Relaxed structures from a DFT study of interstitial Pd at the coherent twin boundary on (111) in Ge (Fd-3m)

They can include metastable forms, forms that only their symmetry keeps from distorting, and reference structures, such as a clean host or a free molecule. Many lattices were held, and may come from another functional. Learned potentials proposed many of the starting structures, and made any amorphous part.

A periodic cell with the fault and a point defect at one site (240 Ge and 1 Pd atoms), relaxed in r2SCAN:
241
Lattice="12.0491 -6.9566 0 0 13.9131 0 0 0 32.8123" pbc="T T T"
Ge 6.02 -3.475 2.442
Ge 10.027 -3.47 2.425
Ge 4.014 -0.011 2.427
Ge 8.034 0 2.443
Ge 12.035 0.009 2.425
Ge 1.976 3.498 2.424
Ge 6.034 3.487 2.427
Ge 10.036 3.482 2.442
Ge 4.018 6.96 2.44
Ge 8.035 6.963 2.436
Ge 12.047 6.955 2.44
Ge 2.004 10.43 2.437
Ge 12.025 -4.634 3.239
Ge 3.999 2.331 3.168
Ge 1.995 5.818 3.239
Ge 8.029 -4.632 3.258
Ge 6.027 -1.156 3.263
Ge 10.043 -1.159 3.263
Ge 8.033 2.318 3.263
Ge 12.044 2.321 3.258
Ge 6.031 5.802 3.257
Ge 10.04 5.8 3.261
Ge 4.014 9.277 3.261
Ge 2.008 12.747 3.257
Ge 4.068 2.289 5.586
Ge 12.021 -4.652 5.687
Ge 8.033 -4.632 5.715
Ge 6.051 -1.165 5.721
Ge 10.068 -1.175 5.723
Ge 8.051 2.298 5.721
Ge 12.044 2.316 5.715
Ge 2.006 5.828 5.687
Ge 6.089 5.815 5.714
Ge 10.053 5.8 5.719
Ge 4.02 9.263 5.719
Ge 2.025 12.688 5.714
Ge 4.051 -2.335 6.545
Ge 8.056 -2.323 6.543
Ge 1.937 1.084 6.465
Ge 10.057 1.143 6.543
Ge 6.036 1.154 6.531
Ge 0.036 4.617 6.541
Ge 8.065 4.617 6.545
Ge 12.048 4.624 6.544
Ge 4.047 4.741 6.468
Ge 2.001 8.129 6.543
Ge 6.037 8.125 6.544
Ge 10.027 8.118 6.542
Pd 3.117 2.838 7.784
Ge 4.052 -2.335 9.023
Ge 8.056 -2.323 9.024
Ge 10.057 1.142 9.024
Ge 6.036 1.154 9.037
Ge 0.036 4.617 9.027
Ge 8.065 4.617 9.023
Ge 12.048 4.623 9.023
Ge 2.001 8.129 9.025
Ge 6.038 8.125 9.023
Ge 10.028 8.118 9.025
Ge 1.937 1.083 9.103
Ge 4.046 4.741 9.099
Ge 6.051 -1.165 9.847
Ge 10.068 -1.176 9.845
Ge 8.051 2.298 9.847
Ge 10.053 5.8 9.849
Ge 4.02 9.263 9.849
Ge 12.022 -4.652 9.881
Ge 8.033 -4.632 9.853
Ge 12.044 2.316 9.852
Ge 2.006 5.828 9.881
Ge 6.089 5.815 9.854
Ge 2.025 12.687 9.853
Ge 4.068 2.289 9.982
Ge 8.03 -4.632 12.309
Ge 12.026 -4.634 12.329
Ge 6.027 -1.156 12.304
Ge 10.043 -1.16 12.305
Ge 8.033 2.317 12.305
Ge 12.044 2.321 12.309
Ge 1.995 5.817 12.329
Ge 6.032 5.802 12.311
Ge 10.04 5.8 12.306
Ge 4.015 9.277 12.306
Ge 2.009 12.747 12.311
Ge 3.999 2.331 12.4
Ge 6.02 -3.475 13.125
Ge 10.027 -3.471 13.143
Ge 4.014 -0.011 13.14
Ge 8.034 0 13.124
Ge 12.036 0.009 13.142
Ge 1.976 3.497 13.144
Ge 6.034 3.487 13.141
Ge 10.037 3.482 13.125
Ge 4.018 6.959 13.127
Ge 8.035 6.963 13.131
Ge 2.004 10.43 13.131
Ge -0.001 13.911 13.127
Ge 6.022 -3.477 15.584
Ge 10.034 -3.473 15.596
Ge 0 -0.001 15.585
Ge 4.016 -0.007 15.595
Ge 8.033 0.001 15.583
Ge 12.042 0.005 15.596
Ge 2 3.484 15.598
Ge 6.032 3.484 15.596
Ge 10.039 3.481 15.584
Ge 4.019 6.958 15.585
Ge 8.035 6.96 15.588
Ge 2.007 10.432 15.588
Ge 10.042 -5.795 16.404
Ge 8.026 -2.315 16.408
Ge 12.041 -2.314 16.413
Ge 2.006 1.159 16.403
Ge 6.024 1.16 16.403
Ge 10.035 1.164 16.408
Ge 4.016 4.64 16.403
Ge 8.037 4.643 16.411
Ge 12.048 4.637 16.403
Ge 2.007 8.115 16.405
Ge 6.025 8.118 16.403
Ge 4.014 11.589 16.41
Ge 10.04 -5.796 18.861
Ge 8.027 -2.316 18.864
Ge 12.044 -2.315 18.867
Ge 2.006 1.161 18.86
Ge 6.023 1.161 18.86
Ge 10.036 1.163 18.864
Ge 4.014 4.64 18.86
Ge 8.033 4.642 18.865
Ge 12.047 4.638 18.86
Ge 2.007 8.117 18.861
Ge 6.023 8.118 18.86
Ge 4.014 11.593 18.865
Ge 8.03 -4.636 19.677
Ge 12.046 -4.636 19.678
Ge 6.019 -1.157 19.68
Ge 10.035 -1.156 19.679
Ge 4.013 2.32 19.675
Ge 8.028 2.322 19.679
Ge 12.046 2.32 19.677
Ge 2.005 5.798 19.678
Ge 6.022 5.799 19.676
Ge 10.04 5.799 19.68
Ge 4.014 9.274 19.68
Ge 2.005 12.754 19.677
Ge 8.03 -4.636 22.13
Ge 12.047 -4.635 22.131
Ge 2.005 -1.157 22.13
Ge 6.02 -1.156 22.133
Ge 10.036 -1.156 22.132
Ge 4.013 2.321 22.129
Ge 8.029 2.322 22.132
Ge 12.046 2.321 22.131
Ge 2.006 5.799 22.132
Ge 6.022 5.8 22.13
Ge 10.039 5.8 22.133
Ge 4.014 9.276 22.133
Ge 12.046 -6.954 22.951
Ge 6.021 -3.477 22.951
Ge 10.037 -3.476 22.951
Ge 4.012 0.002 22.951
Ge 8.028 0.003 22.952
Ge 12.045 0.002 22.951
Ge 2.005 3.48 22.951
Ge 6.02 3.481 22.951
Ge 10.037 3.48 22.951
Ge 4.013 6.957 22.952
Ge 8.029 6.958 22.951
Ge 2.005 10.437 22.951
Ge 12.046 -6.954 25.427
Ge 6.021 -3.477 25.427
Ge 10.037 -3.476 25.428
Ge 4.011 0.002 25.428
Ge 8.028 0.003 25.428
Ge 12.045 0.002 25.427
Ge 2.005 3.48 25.428
Ge 6.02 3.481 25.427
Ge 10.037 3.48 25.428
Ge 4.013 6.957 25.427
Ge 8.029 6.958 25.428
Ge 2.004 10.436 25.428
Ge 8.03 -4.636 26.248
Ge 12.046 -4.635 26.247
Ge 2.005 -1.157 26.249
Ge 6.02 -1.157 26.247
Ge 10.037 -1.156 26.247
Ge 4.013 2.321 26.249
Ge 8.029 2.322 26.247
Ge 12.046 2.321 26.248
Ge 2.005 5.799 26.247
Ge 6.022 5.8 26.249
Ge 10.039 5.8 26.246
Ge 4.014 9.277 26.246
Ge 8.029 -4.636 28.702
Ge 12.045 -4.636 28.701
Ge 6.018 -1.157 28.7
Ge 10.034 -1.156 28.7
Ge 4.013 2.32 28.704
Ge 8.027 2.322 28.7
Ge 12.045 2.32 28.702
Ge 2.004 5.798 28.701
Ge 6.021 5.8 28.702
Ge 10.039 5.8 28.699
Ge 4.013 9.275 28.7
Ge 2.004 12.755 28.702
Ge 10.039 -5.795 29.518
Ge 8.026 -2.315 29.515
Ge 12.043 -2.315 29.512
Ge 2.005 1.161 29.519
Ge 6.022 1.161 29.519
Ge 10.035 1.163 29.516
Ge 4.013 4.64 29.519
Ge 8.032 4.642 29.514
Ge 12.046 4.639 29.519
Ge 2.006 8.117 29.518
Ge 6.022 8.119 29.519
Ge 4.013 11.593 29.514
Ge 10.041 -5.795 31.974
Ge 8.025 -2.315 31.971
Ge 12.04 -2.314 31.967
Ge 2.005 1.16 31.976
Ge 6.023 1.16 31.977
Ge 10.034 1.164 31.971
Ge 4.015 4.64 31.976
Ge 8.036 4.643 31.969
Ge 12.046 4.637 31.976
Ge 2.006 8.115 31.975
Ge 6.024 8.118 31.976
Ge 4.013 11.589 31.969
Ge 6.021 -3.476 32.795
Ge 10.033 -3.473 32.783
Ge 4.015 -0.007 32.784
Ge 8.032 0.001 32.796
Ge 12.041 0.005 32.784
Ge 1.999 3.484 32.782
Ge 6.031 3.484 32.784
Ge 10.038 3.481 32.795
Ge 4.017 6.959 32.794
Ge 8.034 6.96 32.791
Ge 2.006 10.433 32.792
Ge -0.001 13.912 32.794

A periodic cell with the fault and a point defect at one site (240 Ge and 1 Pd atoms), relaxed in r2SCAN:
241
Lattice="12.0491 -6.9566 0 0 13.9131 0 0 0 32.8123" pbc="T T T"
Ge 10.043 -3.484 2.442
Ge 4.02 -0.005 2.446
Ge 8.035 -0.006 2.446
Ge 2.011 3.473 2.446
Ge 6.028 3.473 2.446
Ge 10.045 3.473 2.442
Ge 0.002 6.951 2.443
Ge 4.02 6.95 2.446
Ge 8.037 6.952 2.443
Ge 2.012 10.428 2.442
Ge 6.027 10.428 2.442
Ge 0.004 13.907 2.446
Ge 6.028 -1.168 3.259
Ge 10.045 -1.166 3.26
Ge 0.002 2.314 3.259
Ge 4.02 2.314 3.264
Ge 8.039 2.314 3.259
Ge 2.01 5.793 3.26
Ge 6.031 5.793 3.26
Ge 10.045 5.791 3.26
Ge 0.004 9.27 3.259
Ge 4.02 9.27 3.26
Ge 8.036 9.271 3.259
Ge 2.013 12.745 3.258
Ge 12.047 -4.645 5.712
Ge 6.027 -1.17 5.712
Ge 10.045 -1.168 5.714
Ge 4.019 2.313 5.72
Ge 8.04 2.312 5.712
Ge 2.006 5.794 5.713
Ge 6.031 5.794 5.714
Ge 10.042 5.789 5.714
Ge 0.002 9.27 5.713
Ge 4.018 9.27 5.714
Ge 8.035 9.27 5.713
Ge 2.01 12.742 5.711
Ge 8.037 -2.324 6.536
Ge 2.005 1.148 6.524
Ge 6.035 1.149 6.525
Ge 10.048 1.151 6.533
Ge 0.003 4.629 6.539
Ge 4.02 4.641 6.527
Ge 8.037 4.63 6.539
Ge 2.011 8.113 6.534
Ge 6.028 8.114 6.535
Ge 10.04 8.108 6.533
Ge 0.002 11.588 6.536
Ge 4.02 11.587 6.54
Ge 8.036 -2.321 9.014
Ge 1.997 1.149 9
Ge 6.041 1.149 9
Ge 10.05 1.153 9.01
Ge 0.001 4.63 9.019
Ge 8.036 4.63 9.019
Ge 4.019 4.67 9.001
Ge 2.009 8.119 9.011
Ge 6.027 8.12 9.012
Ge 10.036 8.11 9.01
Ge 0 11.591 9.014
Ge 4.018 11.586 9.02
Ge 4.018 2.333 9.741
Ge 12.042 -4.65 9.836
Ge 8.033 -4.639 9.838
Ge 6.026 -1.167 9.838
Ge 10.043 -1.165 9.84
Ge 8.043 2.307 9.835
Ge 2.001 5.805 9.836
Ge 6.034 5.805 9.836
Ge 10.041 5.792 9.839
Ge 0.002 9.274 9.838
Ge 4.017 9.266 9.846
Ge 2.009 12.746 9.838
Ge 4.018 2.257 12.159
Ge 12.017 -4.689 12.291
Ge 6.026 -1.191 12.294
Ge 10.046 -1.175 12.298
Ge 8.067 2.267 12.291
Ge 1.994 5.794 12.289
Ge 6.041 5.794 12.289
Ge 10.037 5.781 12.297
Ge 4.017 9.243 12.306
Ge 0.003 9.273 12.295
Ge 8.032 9.273 12.295
Ge 2.008 12.723 12.294
Ge 10.037 -3.492 13.117
Ge 4.017 -0.023 13.081
Ge 8.032 -0.038 13.127
Ge 12.044 0.003 13.109
Ge 1.93 3.477 13.07
Ge 6.104 3.476 13.07
Ge 10.045 3.465 13.116
Ge 4.017 6.919 13.129
Ge 8.038 6.96 13.109
Ge 2.012 10.411 13.119
Ge 6.021 10.411 13.119
Ge 0.001 13.875 13.126
Pd 4.017 3.133 14.471
Ge 6.012 -3.459 15.579
Ge 10.027 -3.473 15.577
Ge 8.042 -0.017 15.586
Ge 4.016 0.063 15.559
Ge 10.052 3.484 15.576
Ge 12.039 6.94 15.585
Ge -0.001 7.004 15.569
Ge 4.016 6.969 15.593
Ge 8.031 7.005 15.569
Ge 2.019 10.453 15.579
Ge 1.876 3.501 15.654
Ge 6.155 3.5 15.654
Ge 10.048 -5.785 16.402
Ge 4.014 -2.273 16.388
Ge 8.023 -2.327 16.406
Ge 11.974 -2.246 16.426
Ge 1.97 1.164 16.421
Ge 6.06 1.165 16.422
Ge 10.031 1.172 16.402
Ge 8.103 4.711 16.426
Ge 2.015 8.139 16.401
Ge 6.014 8.14 16.402
Ge 0.005 11.586 16.405
Ge 4.014 4.689 16.479
Ge 10.04 -5.798 18.863
Ge 4.015 -2.314 18.851
Ge 8.028 -2.325 18.865
Ge 12.038 -2.309 18.881
Ge 1.999 1.145 18.875
Ge 6.031 1.145 18.876
Ge 10.038 1.159 18.863
Ge 4.014 4.62 18.911
Ge 8.04 4.648 18.881
Ge 2.008 8.116 18.861
Ge 6.021 8.116 18.861
Ge 0.001 11.588 18.865
Ge 12.045 -4.637 19.682
Ge 6.021 -1.17 19.691
Ge 10.027 -1.157 19.692
Ge 4.014 2.293 19.689
Ge 8.033 2.32 19.682
Ge 12.047 2.314 19.682
Ge 2.003 5.799 19.69
Ge 6.024 5.799 19.69
Ge 10.05 5.799 19.693
Ge 4.013 9.28 19.675
Ge 8.03 9.27 19.682
Ge 2.006 12.743 19.69
Ge 12.048 -4.635 22.138
Ge 6.023 -1.166 22.144
Ge 10.033 -1.157 22.145
Ge 4.016 2.312 22.143
Ge 8.034 2.321 22.138
Ge 2.003 5.802 22.143
Ge 6.028 5.802 22.143
Ge 10.047 5.8 22.145
Ge -0.001 9.273 22.138
Ge 4.016 9.277 22.133
Ge 8.033 9.273 22.138
Ge 2.008 12.747 22.143
Ge 10.038 -3.479 22.96
Ge 0.004 0.002 22.962
Ge 4.015 -0.006 22.964
Ge 8.026 0.002 22.963
Ge 12.043 0 22.964
Ge 2.007 3.479 22.957
Ge 6.023 3.479 22.956
Ge 10.041 3.479 22.96
Ge 4.015 6.959 22.958
Ge 8.036 6.956 22.964
Ge 2.006 10.43 22.961
Ge 6.024 10.43 22.962
Ge 10.04 -3.482 25.437
Ge 0.001 -0.002 25.438
Ge 4.016 -0.005 25.44
Ge 8.03 -0.002 25.439
Ge 12.046 -0.003 25.44
Ge 2.008 3.475 25.435
Ge 6.024 3.475 25.434
Ge 10.042 3.475 25.437
Ge 4.016 6.955 25.435
Ge 8.035 6.954 25.44
Ge 2.008 10.429 25.438
Ge 6.024 10.429 25.439
Ge 6.025 -1.164 26.259
Ge 10.04 -1.162 26.258
Ge 0.001 2.318 26.257
Ge 4.017 2.316 26.256
Ge 8.033 2.317 26.257
Ge 2.009 5.795 26.255
Ge 6.025 5.795 26.255
Ge 10.043 5.794 26.258
Ge 0 9.272 26.26
Ge 4.017 9.272 26.259
Ge 8.033 9.273 26.26
Ge 2.009 12.75 26.258
Ge 6.025 -1.164 28.712
Ge 10.041 -1.165 28.712
Ge 0.001 2.315 28.711
Ge 4.017 2.314 28.71
Ge 8.034 2.315 28.711
Ge 2.01 5.792 28.709
Ge 6.025 5.792 28.709
Ge 10.042 5.792 28.711
Ge 0.001 9.27 28.713
Ge 4.017 9.271 28.713
Ge 8.034 9.271 28.713
Ge 2.009 12.748 28.711
Ge 8.034 -2.323 29.528
Ge 2.01 1.155 29.527
Ge 6.026 1.155 29.527
Ge 10.042 1.155 29.527
Ge 0.002 4.634 29.527
Ge 4.018 4.633 29.527
Ge 8.034 4.634 29.527
Ge 2.01 8.11 29.527
Ge 6.026 8.11 29.527
Ge 10.043 8.111 29.527
Ge 0.002 11.59 29.528
Ge 4.018 11.59 29.528
Ge 8.035 -2.324 31.984
Ge 2.011 1.154 31.984
Ge 6.027 1.154 31.984
Ge 10.042 1.153 31.983
Ge 0.002 4.632 31.984
Ge 4.019 4.632 31.984
Ge 8.035 4.632 31.984
Ge 2.011 8.109 31.983
Ge 6.027 8.109 31.983
Ge 10.044 8.11 31.983
Ge 0.003 11.589 31.983
Ge 4.019 11.589 31.984
Ge 10.043 -3.484 32.798
Ge 4.019 -0.005 32.802
Ge 8.035 -0.006 32.801
Ge 2.011 3.473 32.801
Ge 6.028 3.473 32.801
Ge 10.044 3.473 32.798
Ge 0.002 6.951 32.799
Ge 4.019 6.951 32.801
Ge 8.037 6.951 32.799
Ge 2.011 10.428 32.798
Ge 6.027 10.428 32.798
Ge 0.003 13.908 32.801

A periodic cell with the fault and a point defect at one site (240 Ge and 1 Pd atoms), relaxed in r2SCAN:
241
Lattice="12.0491 -6.9566 0 0 13.9131 0 0 0 32.8123" pbc="T T T"
Ge 6.027 -3.478 2.445
Ge 10.044 -3.48 2.445
Ge 0.003 -0.001 2.445
Ge 4.019 -0.001 2.446
Ge 8.035 -0.001 2.445
Ge 2.011 3.477 2.446
Ge 6.027 3.477 2.446
Ge 10.042 3.476 2.445
Ge 0.003 6.954 2.445
Ge 4.019 6.955 2.445
Ge 8.034 6.954 2.445
Ge 2.011 10.435 2.445
Ge 8.036 -4.639 3.259
Ge 2.011 -1.159 3.263
Ge 6.028 -1.159 3.263
Ge 10.044 -1.161 3.26
Ge 0.004 2.317 3.263
Ge 4.02 2.318 3.263
Ge 8.035 2.317 3.263
Ge 2.013 5.796 3.263
Ge 6.026 5.796 3.263
Ge 10.044 5.796 3.259
Ge 0.003 9.274 3.259
Ge 4.019 9.274 3.26
Ge 8.035 -4.64 5.712
Ge 2.009 -1.16 5.718
Ge 6.028 -1.159 5.718
Ge 10.043 -1.162 5.713
Ge 0.003 2.315 5.718
Ge 4.018 2.317 5.717
Ge 8.034 2.315 5.718
Ge 2.012 5.795 5.718
Ge 6.024 5.795 5.718
Ge 10.042 5.795 5.713
Ge 0.002 9.274 5.712
Ge 4.018 9.274 5.713
Ge 4.019 -2.32 6.532
Ge 8.037 -2.322 6.534
Ge 2.013 1.159 6.544
Ge 6.025 1.16 6.544
Ge 10.046 1.157 6.534
Ge 0.003 4.636 6.532
Ge 4.019 4.633 6.544
Ge 8.035 4.636 6.532
Ge 2.011 8.117 6.534
Ge 6.028 8.117 6.534
Ge 10.041 8.114 6.534
Ge 0.001 11.591 6.534
Ge 4.019 -2.317 9.007
Ge 8.04 -2.322 9.01
Ge 2.015 1.161 9.025
Ge 6.022 1.161 9.024
Ge 10.048 1.156 9.01
Ge 0.005 4.636 9.007
Ge 4.019 4.631 9.024
Ge 8.033 4.635 9.007
Ge 12.047 4.634 9.011
Ge 2.01 8.121 9.01
Ge 6.027 8.12 9.01
Ge 10.039 8.113 9.01
Ge 8.034 -4.639 9.84
Ge 12.045 -4.641 9.827
Ge 6.03 -1.164 9.826
Ge 10.048 -1.164 9.83
Ge 8.04 2.316 9.826
Ge 2.009 5.802 9.826
Ge 6.027 5.801 9.826
Ge 10.037 5.793 9.83
Ge 0.001 9.274 9.84
Ge 4.018 9.28 9.83
Ge 2.005 12.748 9.827
Ge 4.017 2.317 9.876
Ge 8.035 -4.637 12.298
Ge 12.042 -4.633 12.278
Ge 6.027 -1.168 12.278
Ge 10.049 -1.163 12.284
Ge 4.018 2.319 12.349
Ge 8.044 2.323 12.277
Ge 2.003 5.803 12.277
Ge 6.034 5.803 12.277
Ge 10.037 5.794 12.284
Ge 0.002 9.276 12.298
Ge 4.018 9.283 12.284
Ge 2.009 12.744 12.278
Ge 6.025 -3.479 13.115
Ge 10.041 -3.477 13.116
Ge 4.018 -0.032 13.11
Ge 8.037 -0.001 13.079
Ge 1.982 3.495 13.11
Ge 6.053 3.494 13.109
Ge 10.043 3.48 13.116
Ge 0 6.956 13.115
Ge 4.018 6.96 13.078
Ge 8.035 6.957 13.116
Ge 2.009 10.433 13.116
Ge -0.001 13.912 13.079
Ge 8.091 -0.029 15.529
Ge 11.997 6.927 15.529
Ge 4.02 7.024 15.528
Ge 6.031 -3.48 15.578
Ge 10.031 -3.482 15.578
Ge 4.019 -0.132 15.561
Ge 6.141 3.546 15.559
Ge 10.05 3.476 15.578
Ge 1.892 3.55 15.56
Ge 0.001 6.965 15.578
Ge 8.035 6.966 15.578
Ge 1.999 10.43 15.578
Pd 4.018 2.325 15.957
Ge 10.034 -5.793 16.395
Ge 8.031 -2.323 16.395
Ge 11.987 -2.285 16.446
Ge 1.899 1.098 16.415
Ge 6.136 1.094 16.414
Ge 10.05 1.165 16.395
Ge 8.09 4.672 16.446
Ge 4.014 4.771 16.414
Ge 2.002 8.119 16.395
Ge 6.033 8.123 16.395
Ge 4.013 11.527 16.446
Ge -0.001 11.588 16.395
Ge 10.039 -5.796 18.857
Ge 8.033 -2.317 18.857
Ge 12.045 -2.315 18.896
Ge 1.982 1.147 18.864
Ge 6.05 1.146 18.863
Ge 10.041 1.161 18.857
Ge 8.034 4.641 18.896
Ge 12.047 4.639 18.857
Ge 4.015 4.67 18.864
Ge 2.008 8.119 18.857
Ge 6.024 8.119 18.857
Ge 4.015 11.592 18.895
Ge 4.015 2.321 19.627
Ge 8.031 -4.636 19.674
Ge 12.04 -4.641 19.695
Ge 6.031 -1.163 19.695
Ge 10.033 -1.154 19.689
Ge 8.039 2.316 19.695
Ge 2.006 5.808 19.696
Ge 6.023 5.808 19.695
Ge 10.046 5.802 19.689
Ge -0.001 9.277 19.674
Ge 4.015 9.269 19.689
Ge 1.999 12.75 19.695
Ge 8.033 -4.635 22.133
Ge 12.043 -4.634 22.146
Ge 6.025 -1.163 22.146
Ge 10.035 -1.154 22.143
Ge 4.016 2.321 22.098
Ge 8.038 2.323 22.146
Ge 2.003 5.803 22.147
Ge 6.028 5.803 22.146
Ge 10.045 5.802 22.143
Ge 0 9.278 22.133
Ge 4.016 9.271 22.143
Ge 2.007 12.75 22.146
Ge 4.015 0.007 22.949
Ge 2.011 3.477 22.949
Ge 6.019 3.478 22.948
Ge 10.035 -3.474 22.962
Ge 0.001 0.003 22.965
Ge 8.029 0.003 22.966
Ge 12.043 0.005 22.962
Ge 10.044 3.483 22.963
Ge 4.015 6.955 22.966
Ge 8.036 6.961 22.962
Ge 2.007 10.431 22.962
Ge 6.023 10.431 22.962
Ge 10.038 -3.476 25.439
Ge 0 0.001 25.44
Ge 4.016 0.004 25.429
Ge 8.032 0.001 25.441
Ge 12.046 0.002 25.439
Ge 2.01 3.478 25.429
Ge 6.021 3.478 25.428
Ge 10.042 3.48 25.439
Ge 4.016 6.957 25.441
Ge 8.034 6.959 25.439
Ge 2.007 10.433 25.439
Ge 6.024 10.434 25.439
Ge 8.033 -4.636 26.261
Ge 2.011 -1.158 26.255
Ge 6.023 -1.158 26.255
Ge 10.041 -1.158 26.26
Ge 0.001 2.322 26.255
Ge 4.017 2.32 26.255
Ge 8.032 2.322 26.255
Ge 2.007 5.797 26.255
Ge 6.026 5.797 26.255
Ge 10.042 5.799 26.26
Ge 0 9.277 26.261
Ge 4.017 9.276 26.26
Ge 8.033 -4.638 28.714
Ge 2.01 -1.159 28.709
Ge 6.023 -1.159 28.71
Ge 10.041 -1.159 28.713
Ge 0.001 2.32 28.709
Ge 4.016 2.319 28.709
Ge 8.032 2.32 28.71
Ge 2.008 5.796 28.709
Ge 6.025 5.796 28.71
Ge 10.041 5.797 28.713
Ge 0 9.275 28.714
Ge 4.016 9.275 28.713
Ge 10.043 -5.796 29.527
Ge 4.017 -2.318 29.528
Ge 8.033 -2.318 29.528
Ge 2.01 1.16 29.526
Ge 6.025 1.16 29.526
Ge 10.041 1.16 29.528
Ge 0.001 4.638 29.528
Ge 4.017 4.638 29.526
Ge 8.033 4.638 29.528
Ge 2.009 8.115 29.528
Ge 6.025 8.115 29.528
Ge 0.002 11.595 29.527
Ge 10.043 -5.798 31.984
Ge 4.018 -2.319 31.984
Ge 8.034 -2.319 31.984
Ge 2.01 1.159 31.983
Ge 6.026 1.159 31.983
Ge 10.042 1.159 31.984
Ge 0.002 4.637 31.984
Ge 4.018 4.637 31.983
Ge 8.034 4.637 31.984
Ge 2.01 8.115 31.984
Ge 6.026 8.115 31.984
Ge 0.002 11.594 31.984
Ge 6.027 -3.478 32.801
Ge 10.044 -3.479 32.801
Ge 0.003 0 32.8
Ge 4.019 0 32.802
Ge 8.035 0 32.801
Ge 2.011 3.478 32.801
Ge 6.027 3.478 32.801
Ge 10.043 3.478 32.801
Ge 0.003 6.956 32.801
Ge 4.019 6.955 32.801
Ge 8.035 6.956 32.801
Ge 2.011 10.435 32.801
